Relaxed structures from a DFT study of interstitial B at the (101) twin boundary in C54 TiSi2

They can include metastable forms and reference structures, such as a clean host or a free molecule. Learned potentials proposed many of the starting structures, and made any amorphous part.

A periodic cell (BSi112Ti56), relaxed in r2SCAN with the first 20 atoms held:
169
Lattice="8.228 4.885 0 -8.228 4.885 0 0 0 28.9399" pbc="T T T"
Si 2.457 2.661 0
Ti -3.067 2.868 0
Si -0.41 2.869 0
Si -6.571 5.103 0
Si 1.657 5.103 0
Si -3.704 5.312 0
Ti -1.047 5.31 0
Si 4.524 5.312 0
Ti 7.181 5.31 0
Si 2.457 7.546 0
Ti -3.067 7.753 0
Si -0.41 7.754 0
Ti 1.037 1.695 1.979
Ti -5.151 4.137 1.979
Ti 3.077 4.137 1.979
Ti 1.037 6.58 1.979
Ti 1.037 1.695 26.961
Ti -5.151 4.137 26.961
Ti 3.077 4.137 26.961
Ti 1.037 6.58 26.961
Si 0.288 4.133 2.035
Si -4.409 6.576 2.033
Si 3.816 6.575 2.03
Si 0.287 9.018 2.035
Si -1.766 1.704 2.063
Si -2.356 4.147 2.062
Si 5.87 4.147 2.065
Si -1.765 6.59 2.064
Si -0.325 0.539 4.114
Si 1.746 2.948 4.088
Si -3.816 2.975 4.109
Ti -1.045 2.98 4.125
Si 4.405 2.974 4.121
Si -5.895 5.389 4.08
Ti -3.099 5.416 4.12
Si -0.323 5.422 4.119
Si 2.333 5.385 4.08
Ti 5.125 5.414 4.125
Si 1.749 7.83 4.086
Ti -1.044 7.863 4.129
Si -4.463 4.226 6.149
Ti -5.172 6.678 6.15
Ti 3.07 6.658 6.142
Ti 0.985 9.12 6.145
Si -2.386 1.816 6.195
Si 0.269 1.802 6.18
Ti 1.001 4.234 6.161
Si 3.778 4.227 6.188
Si -1.78 4.261 6.201
Si 6.448 4.254 6.202
Si -2.389 6.704 6.198
Si 0.283 6.673 6.19
Si 2.326 3.072 8.229
Si -6.536 5.543 8.199
Si -3.86 5.498 8.178
Si 2.29 7.896 8.15
Ti -1.069 0.649 8.282
Ti -3.116 3.073 8.271
Si -0.33 3.09 8.266
Ti 5.115 3.06 8.309
Ti -1.084 5.533 8.313
Si 1.719 5.488 8.251
Si 4.399 5.509 8.252
Si -0.338 7.977 8.258
Ti -5.341 4.257 10.156
Si -4.499 6.751 10.226
Ti 1.023 1.913 10.333
Ti 3.084 4.315 10.335
Ti 1.036 6.798 10.334
Si 3.792 6.763 10.316
Si 0.213 9.243 10.336
Si -1.778 1.969 10.372
Si -2.322 4.412 10.385
Si 0.301 4.363 10.35
Si 5.849 4.408 10.376
Si -1.701 6.888 10.386
B -4.026 5.068 11.407
Si -0.252 0.777 12.441
Si 1.811 3.184 12.409
Si 4.454 3.263 12.447
Si -5.842 5.62 12.403
Si 2.407 5.636 12.411
Si 1.738 8.039 12.41
Ti -1.003 3.215 12.491
Si -3.771 3.281 12.485
Si -0.185 5.662 12.471
Ti 5.195 5.713 12.496
Ti -1.018 8.112 12.507
Ti -2.836 5.791 12.842
Si 0.456 2.054 14.489
Ti 3.131 2.07 14.499
Si -2.389 2.26 14.522
Ti -7.097 4.499 14.478
Ti 1.137 4.491 14.495
Si 3.789 4.517 14.49
Si 6.682 4.759 14.505
Si 0.471 6.935 14.515
Ti 3.139 6.958 14.471
Si -4.442 4.511 14.575
Si -1.518 4.632 14.589
Si -2.399 7.336 14.631
Si -0.21 0.786 16.548
Ti -0.954 3.203 16.535
Ti -3 5.68 16.468
Ti 5.224 5.676 16.503
Ti -0.947 8.129 16.523
Si -3.744 3.228 16.563
Si 1.826 3.22 16.566
Si 4.445 3.243 16.583
Si -5.804 5.664 16.571
Si -0.221 5.668 16.552
Si 2.417 5.671 16.558
Si 1.836 8.107 16.567
Ti 1.087 1.94 18.63
Si -1.708 1.957 18.616
Ti -5.092 4.377 18.633
Si -2.298 4.404 18.6
Si 0.362 4.379 18.639
Ti 3.138 4.381 18.629
Si 5.934 4.403 18.607
Si -4.362 6.813 18.636
Si -1.703 6.844 18.604
Ti 1.086 6.824 18.626
Si 3.861 6.818 18.635
Si 0.363 9.264 18.639
Ti -0.981 0.663 20.683
Ti -3.047 3.111 20.673
Si -0.268 3.105 20.697
Si 2.404 3.095 20.701
Ti 5.184 3.109 20.673
Si -6.43 5.536 20.703
Si -3.759 5.55 20.7
Ti -0.984 5.549 20.678
Si 1.796 5.538 20.703
Si 4.468 5.549 20.701
Si -0.268 7.989 20.695
Si 2.402 7.98 20.703
Si -2.331 1.833 22.754
Si 0.341 1.82 22.763
Ti -7.173 4.261 22.779
Si -4.397 4.259 22.76
Si -1.724 4.276 22.753
Ti 1.056 4.261 22.779
Si 3.832 4.259 22.759
Si 6.504 4.275 22.755
Ti -5.111 6.7 22.784
Si -2.331 6.719 22.755
Si 0.341 6.705 22.763
Ti 3.117 6.699 22.784
Si -0.289 0.547 24.822
Si -3.791 2.993 24.825
Ti -1.012 2.987 24.823
Si 4.437 2.993 24.825
Ti -3.068 5.433 24.819
Si -0.289 5.432 24.821
Ti 5.16 5.433 24.819
Ti -1.012 7.872 24.824
Si 1.778 2.963 24.856
Si -5.86 5.407 24.854
Si 2.368 5.406 24.854
Si 1.777 7.848 24.855
Si -1.755 1.708 26.877
Si 0.294 4.137 26.908
Si -2.349 4.151 26.877
Si 5.878 4.151 26.878
Si -4.401 6.579 26.905
Si -1.755 6.593 26.877
Si 3.827 6.579 26.905
Si 0.294 9.022 26.908

A slab (BSi112Ti56), relaxed in r2SCAN with the first 20 atoms held:
169
Lattice="8.228 4.885 0 -8.228 4.885 0 0 0 39.89" pbc="T T F"
Ti 1.039 1.684 16.907
Ti -5.15 4.126 16.907
Ti 3.078 4.126 16.907
Ti 1.039 6.569 16.907
Si 2.454 2.659 18.899
Ti -3.07 2.854 18.903
Si -0.406 2.855 18.904
Si -6.565 5.101 18.899
Si 1.663 5.101 18.899
Si -3.705 5.297 18.904
Ti -1.041 5.296 18.903
Si 4.523 5.297 18.904
Ti 7.187 5.296 18.903
Si 2.454 7.544 18.899
Ti -3.07 7.739 18.903
Si -0.406 7.74 18.904
Ti 1.041 1.681 20.889
Ti -5.151 4.123 20.889
Ti 3.077 4.123 20.889
Ti 1.041 6.566 20.889
Si 1.535 3.139 6.353
Si -3.587 3.261 6.38
Si -5.61 5.852 6.443
Si 1.377 8.614 6.446
Si -0.476 0.764 6.52
Ti -1.056 3.182 6.485
Si 4.449 3.211 6.492
Ti 5.183 5.648 6.527
Ti -3.049 5.659 6.498
Ti -1.137 8.082 6.506
Si -0.471 5.65 6.57
Si 2.788 6.592 6.588
Ti 3.065 4.389 8.393
Ti 1.034 1.869 8.507
Ti -5.154 4.319 8.468
Si -2.344 4.337 8.542
Si 0.346 4.342 8.482
Si -4.417 6.806 8.55
Ti 1.013 6.822 8.471
Si -1.75 1.907 8.562
Si 5.852 4.337 8.569
Si -1.794 6.78 8.57
Si 0.235 9.231 8.594
Si 3.916 6.777 8.693
Ti -1.032 0.628 10.637
Ti -3.078 3.066 10.629
Si -0.279 3.076 10.615
Si 2.376 3.11 10.574
Ti 5.145 3.06 10.64
Si -6.47 5.531 10.616
Si -3.818 5.504 10.628
Ti -1.031 5.507 10.622
Si 1.739 5.545 10.587
Si 2.354 7.98 10.613
Si 4.414 5.486 10.683
Si -0.309 7.946 10.651
Si -2.359 1.799 12.707
Si 0.309 1.799 12.692
Si -4.423 4.236 12.702
Si -1.74 4.242 12.701
Ti 1.035 4.24 12.694
Si 3.793 4.232 12.72
Si 6.478 4.237 12.706
Ti -5.142 6.684 12.692
Si -2.364 6.677 12.705
Si 0.315 6.677 12.7
Ti 3.081 6.678 12.7
Ti 1.028 9.123 12.704
Si -0.3 0.524 14.766
Si 1.759 2.946 14.787
Si -3.807 2.964 14.767
Ti -1.028 2.963 14.773
Si 4.422 2.961 14.772
Si -5.87 5.39 14.787
Ti -3.081 5.402 14.774
Si -0.303 5.407 14.767
Si 2.354 5.39 14.793
Ti 5.146 5.404 14.774
Ti -1.028 7.848 14.773
Si 1.76 7.831 14.791
Si -1.757 1.691 16.836
Si -2.354 4.133 16.836
Si 5.875 4.133 16.836
Si -1.757 6.575 16.836
Si 0.292 4.123 16.863
Si -4.404 6.565 16.864
Si 3.824 6.566 16.862
Si 0.292 9.009 16.862
Si 0.291 4.122 20.943
Si -4.402 6.564 20.943
Si 3.826 6.564 20.944
Si 0.291 9.006 20.944
Si -1.757 1.69 20.973
Si -2.355 4.133 20.973
Si 5.873 4.133 20.972
Si -1.756 6.575 20.973
Si -0.305 0.525 23.038
Si 1.76 2.938 23.004
Si -3.805 2.967 23.039
Ti -1.03 2.966 23.039
Si 4.422 2.966 23.037
Si -5.871 5.381 23.004
Ti -3.08 5.408 23.041
Si -0.305 5.41 23.038
Si 2.355 5.381 23.003
Ti 5.146 5.407 23.038
Si 1.76 7.824 23.004
Ti -1.031 7.851 23.04
Si -2.36 1.808 25.112
Si 0.311 1.788 25.109
Si -4.421 4.23 25.11
Si -1.748 4.249 25.117
Ti 1.032 4.227 25.085
Si 3.802 4.227 25.105
Si 6.478 4.249 25.118
Ti -5.143 6.67 25.086
Si -2.364 6.693 25.121
Si 0.31 6.672 25.106
Ti 3.086 6.67 25.085
Ti 1.031 9.114 25.083
Ti -1.034 0.63 27.209
Ti -3.08 3.073 27.203
Si -0.307 3.072 27.18
Si 2.371 3.052 27.175
Ti 5.149 3.077 27.221
Si -6.478 5.501 27.168
Si -3.808 5.516 27.19
Ti -1.028 5.521 27.207
Si 1.751 5.497 27.168
Si 4.439 5.511 27.164
Si 2.36 7.94 27.167
Si -0.315 7.957 27.175
Ti 1.037 1.883 29.248
Si 0.3 4.338 29.248
Ti 3.088 4.326 29.248
Ti 1.04 6.781 29.243
Si 3.8 6.764 29.199
Si 0.29 9.205 29.244
Si -1.744 1.94 29.287
Ti -5.167 4.333 29.252
Si -2.353 4.384 29.29
Si 5.849 4.392 29.322
Si -4.401 6.771 29.28
Si -1.742 6.826 29.304
Si -3.901 3.18 31.195
Si -0.295 0.749 31.283
Si 1.802 3.157 31.299
Si -5.875 5.608 31.334
Si -0.241 5.631 31.335
Si 2.37 5.592 31.313
Si 1.733 8.039 31.344
Ti -0.998 3.197 31.379
Si 4.448 3.188 31.391
Ti -3.052 5.605 31.454
Ti 5.165 5.679 31.511
Ti -1.055 8.062 31.462
Si -2.768 2.838 33.312
Ti 1.086 4.402 33.344
Si 0.411 1.949 33.358
Ti 3.055 2.012 33.386
Ti -7.201 4.381 33.44
Si 3.689 4.437 33.384
Si -4.646 4.475 33.408
Si 6.785 5.095 33.437
Ti 3.035 6.881 33.363
Si -1.413 4.809 33.452
Si 0.484 6.829 33.559
Si -2.572 6.986 33.633
B -0.959 8.129 33.867

A slab (BSi112Ti56), relaxed in r2SCAN with the first 20 atoms held:
169
Lattice="8.228 4.885 0 -8.228 4.885 0 0 0 39.89" pbc="T T F"
Ti 1.039 1.684 16.907
Ti -5.15 4.126 16.907
Ti 3.078 4.126 16.907
Ti 1.039 6.569 16.907
Si 2.454 2.659 18.899
Ti -3.07 2.854 18.903
Si -0.406 2.855 18.904
Si -6.565 5.101 18.899
Si 1.663 5.101 18.899
Si -3.705 5.297 18.904
Ti -1.041 5.296 18.903
Si 4.523 5.297 18.904
Ti 7.187 5.296 18.903
Si 2.454 7.544 18.899
Ti -3.07 7.739 18.903
Si -0.406 7.74 18.904
Ti 1.041 1.681 20.889
Ti -5.151 4.123 20.889
Ti 3.077 4.123 20.889
Ti 1.041 6.566 20.889
Si -0.125 5.805 5.972
Si 2.461 5.452 6.226
Si -0.583 0.891 6.34
Si 1.538 3.263 6.414
Si -5.432 6.084 6.373
Si -3.651 3.249 6.506
Si 4.589 3.198 6.547
Ti 5.111 5.647 6.465
Ti -2.851 5.674 6.519
Ti -1.09 8.152 6.507
Ti -1.039 3.336 6.559
Si -6.94 4.206 6.566
B -0.915 5.402 7.851
Ti 1.01 6.772 8.394
Ti 1.05 1.813 8.469
Si -1.714 1.92 8.533
Ti 3.081 4.33 8.483
Ti -5.146 4.383 8.48
Si 3.749 6.806 8.452
Si -2.469 4.237 8.576
Si 5.813 4.479 8.575
Si -4.37 6.783 8.582
Si -1.858 7.027 8.641
Si 0.489 4.229 8.678
Si 0.188 9.175 8.697
Ti -1.034 0.623 10.629
Ti -3.087 3.068 10.641
Si -0.315 3.05 10.649
Si 2.369 3.094 10.621
Ti 5.138 3.09 10.637
Si -6.469 5.537 10.627
Ti -1.018 5.509 10.583
Si 4.377 5.537 10.617
Si 1.745 5.561 10.594
Si 2.371 7.996 10.591
Si -3.806 5.513 10.657
Si -0.309 7.936 10.707
Si -2.37 1.803 12.709
Si 0.314 1.788 12.719
Si -4.423 4.237 12.708
Si -1.74 4.246 12.691
Ti 1.034 4.235 12.693
Si 3.807 4.248 12.701
Si 6.466 4.247 12.711
Ti -5.14 6.683 12.707
Si -2.355 6.682 12.698
Si 0.317 6.663 12.724
Ti 3.074 6.686 12.694
Ti 1.035 9.115 12.703
Si -0.305 0.52 14.775
Si -3.809 2.967 14.771
Ti -1.031 2.962 14.769
Si 1.761 2.951 14.79
Si 4.419 2.966 14.769
Si -5.872 5.393 14.795
Ti -3.081 5.407 14.77
Si -0.304 5.402 14.777
Si 2.356 5.391 14.791
Ti 5.144 5.407 14.773
Ti -1.03 7.844 14.77
Si 1.765 7.836 14.797
Si -1.757 1.691 16.836
Si -2.354 4.133 16.835
Si 5.875 4.133 16.836
Si -1.759 6.575 16.836
Si 0.293 4.122 16.864
Si -4.402 6.566 16.863
Si 3.826 6.565 16.864
Si 0.293 9.007 16.864
Si 0.292 4.121 20.943
Si -4.402 6.564 20.944
Si 3.826 6.564 20.944
Si 0.291 9.007 20.944
Si -1.756 1.691 20.973
Si -2.354 4.132 20.973
Si 5.874 4.133 20.972
Si -1.757 6.575 20.972
Si -0.305 0.525 23.038
Si 1.76 2.939 23.003
Si -3.806 2.969 23.038
Ti -1.03 2.966 23.039
Si 4.423 2.968 23.037
Si -5.871 5.382 23.004
Ti -3.08 5.409 23.04
Si -0.305 5.41 23.036
Si 2.357 5.382 23.004
Ti 5.147 5.408 23.038
Ti -1.029 7.85 23.038
Si 1.762 7.825 23.003
Si -2.361 1.805 25.115
Si 0.313 1.788 25.108
Si -4.418 4.233 25.109
Si -1.747 4.249 25.119
Ti 1.033 4.227 25.084
Si 3.806 4.231 25.108
Si 6.476 4.25 25.112
Ti -5.141 6.672 25.086
Si -2.363 6.691 25.119
Si 0.314 6.67 25.103
Ti 3.088 6.672 25.085
Ti 1.032 9.113 25.084
Ti -1.032 0.63 27.203
Ti -3.086 3.075 27.2
Si -0.308 3.071 27.18
Si 2.375 3.061 27.174
Ti 5.149 3.077 27.21
Si -6.472 5.503 27.168
Si -3.804 5.52 27.191
Ti -1.026 5.521 27.211
Si 1.75 5.495 27.17
Si 4.429 5.513 27.182
Si 2.365 7.941 27.168
Si -0.32 7.953 27.162
Ti -5.146 4.34 29.244
Ti 1.033 6.771 29.24
Si 3.805 6.772 29.235
Si 0.302 9.198 29.203
Si -1.759 1.93 29.283
Ti 1.039 1.892 29.251
Si 0.297 4.33 29.258
Ti 3.082 4.334 29.258
Si -2.356 4.367 29.28
Si 5.853 4.38 29.309
Si -4.392 6.788 29.272
Si -1.737 6.831 29.321
Si -0.197 0.725 31.192
Si -3.88 3.177 31.291
Si 1.772 3.166 31.341
Si -5.863 5.619 31.322
Si -0.302 5.638 31.336
Si 2.321 5.608 31.314
Si 1.739 8.05 31.314
Ti -1.039 3.153 31.425
Si 4.459 3.174 31.404
Ti -3.079 5.587 31.386
Ti 5.127 5.656 31.423
Ti -1.048 8.107 31.5
Si 3.643 4.478 33.319
Si 6.902 5.423 33.3
Ti 3.057 2.011 33.401
Si -2.736 2.566 33.44
Ti -7.159 4.476 33.359
Si -4.592 4.478 33.37
Ti 1.065 4.488 33.387
Si -1.494 4.691 33.446
Si 0.34 6.925 33.394
Ti 2.979 6.91 33.378
Si 0.529 2.089 33.505
Si -2.579 6.865 33.533

A slab (BSi112Ti56), relaxed in r2SCAN with the first 20 atoms held:
169
Lattice="8.228 4.885 0 -8.228 4.885 0 0 0 39.89" pbc="T T F"
Ti 1.039 1.684 16.907
Ti -5.15 4.126 16.907
Ti 3.078 4.126 16.907
Ti 1.039 6.569 16.907
Si 2.454 2.659 18.899
Ti -3.07 2.854 18.903
Si -0.406 2.855 18.904
Si -6.565 5.101 18.899
Si 1.663 5.101 18.899
Si -3.705 5.297 18.904
Ti -1.041 5.296 18.903
Si 4.523 5.297 18.904
Ti 7.187 5.296 18.903
Si 2.454 7.544 18.899
Ti -3.07 7.739 18.903
Si -0.406 7.74 18.904
Ti 1.041 1.681 20.889
Ti -5.151 4.123 20.889
Ti 3.077 4.123 20.889
Ti 1.041 6.566 20.889
Si 1.536 3.14 6.354
Si -3.587 3.261 6.38
Si -5.61 5.852 6.443
Si 1.378 8.614 6.447
Si -0.475 0.764 6.52
Ti -1.056 3.183 6.485
Si 4.45 3.212 6.492
Ti 5.183 5.648 6.527
Ti -3.049 5.66 6.499
Ti -1.137 8.082 6.506
Si -0.471 5.65 6.57
Si 2.788 6.591 6.588
Ti 3.065 4.389 8.393
Ti 1.035 1.87 8.507
Ti -5.154 4.32 8.468
Si -2.343 4.338 8.542
Si 0.346 4.342 8.482
Si -4.417 6.806 8.55
Ti 1.013 6.822 8.471
Si -1.75 1.907 8.563
Si 5.852 4.337 8.569
Si -1.794 6.781 8.57
Si 0.235 9.231 8.594
Si 3.917 6.778 8.693
Ti -1.031 0.628 10.637
Ti -3.078 3.067 10.629
Si -0.278 3.076 10.615
Si 2.376 3.11 10.574
Ti 5.145 3.06 10.64
Si -6.47 5.532 10.617
Si -3.818 5.504 10.629
Ti -1.031 5.507 10.622
Si 1.74 5.545 10.587
Si 2.354 7.98 10.613
Si 4.414 5.486 10.683
Si -0.309 7.946 10.651
Si -2.358 1.799 12.707
Si 0.309 1.799 12.693
Si -4.423 4.237 12.703
Si -1.74 4.242 12.701
Ti 1.035 4.24 12.694
Si 3.793 4.232 12.72
Si 6.478 4.237 12.706
Ti -5.142 6.684 12.693
Si -2.364 6.677 12.705
Si 0.315 6.677 12.7
Ti 3.081 6.678 12.7
Ti 1.029 9.123 12.704
Si -0.3 0.524 14.766
Si 1.759 2.947 14.787
Si -3.807 2.964 14.767
Ti -1.028 2.963 14.773
Si 4.422 2.961 14.772
Si -5.871 5.39 14.787
Ti -3.081 5.402 14.774
Si -0.303 5.407 14.766
Si 2.354 5.39 14.793
Ti 5.146 5.404 14.774
Ti -1.028 7.848 14.773
Si 1.76 7.832 14.791
Si -1.756 1.69 16.836
Si -2.354 4.132 16.837
Si 5.874 4.133 16.837
Si -1.757 6.575 16.836
Si 0.292 4.123 16.863
Si -4.404 6.565 16.864
Si 3.824 6.566 16.862
Si 0.292 9.009 16.862
Si 0.292 4.122 20.943
Si -4.401 6.564 20.943
Si 3.826 6.563 20.943
Si 0.291 9.007 20.944
Si -1.756 1.69 20.973
Si -2.353 4.133 20.972
Si 5.874 4.133 20.973
Si -1.756 6.575 20.972
Si -0.303 0.527 23.038
Si 1.761 2.941 23.005
Si -3.803 2.967 23.035
Ti -1.029 2.967 23.039
Si 4.423 2.968 23.038
Si -5.872 5.384 23.002
Ti -3.08 5.408 23.037
Si -0.303 5.411 23.037
Si 2.358 5.383 23.004
Ti 5.148 5.409 23.038
Si 1.761 7.825 23.005
Ti -1.028 7.852 23.037
Si -2.361 1.808 25.114
Si 0.308 1.793 25.109
Si -4.426 4.229 25.097
Si -1.745 4.249 25.117
Ti 1.032 4.232 25.088
Si 3.806 4.232 25.107
Si 6.48 4.251 25.113
Ti -5.143 6.671 25.083
Si -2.356 6.693 25.109
Si 0.313 6.676 25.106
Ti 3.086 6.673 25.087
Ti 1.033 9.117 25.087
Si -3.78 5.505 27.146
Ti -1.026 0.633 27.205
Ti -3.082 3.075 27.203
Si -0.3 3.079 27.192
Si 2.36 3.067 27.165
Ti 5.153 3.072 27.196
Si -6.481 5.505 27.176
Ti -1.025 5.523 27.207
Si 1.742 5.509 27.175
Si 4.428 5.515 27.18
Si 2.372 7.947 27.175
Si -0.31 7.957 27.181
Si -4.431 6.75 29.153
Si 0.3 9.218 29.245
Si -1.752 1.931 29.274
Ti 1.037 1.897 29.262
Ti -5.157 4.334 29.258
Si 0.296 4.348 29.278
Ti 3.088 4.343 29.253
Si -2.368 4.378 29.297
Si 5.877 4.379 29.269
Si -1.739 6.826 29.316
Ti 1.034 6.786 29.261
Si 3.816 6.784 29.258
Si 4.365 3.144 31.116
Si -0.247 0.718 31.313
Si -3.851 3.189 31.343
Si 1.821 3.199 31.32
Si 2.351 5.638 31.346
Si 1.715 8.075 31.345
Ti -1.02 3.147 31.362
Si -5.849 5.634 31.352
Ti -3.035 5.605 31.45
Si -0.279 5.63 31.413
Ti 5.152 5.617 31.405
Ti -1.108 8.077 31.499
B 5.226 3.588 32.918
Si 0.607 2.058 33.334
Ti 3.268 2.124 33.356
Ti -7.159 4.484 33.407
Si -4.58 4.528 33.38
Ti 1.141 4.473 33.406
Si 6.751 5.028 33.432
Ti 2.932 7.001 33.411
Si -2.71 2.333 33.461
Si -1.421 4.425 33.487
Si 3.662 4.673 33.603
Si 0.246 6.915 33.56
Si -2.217 6.748 33.821
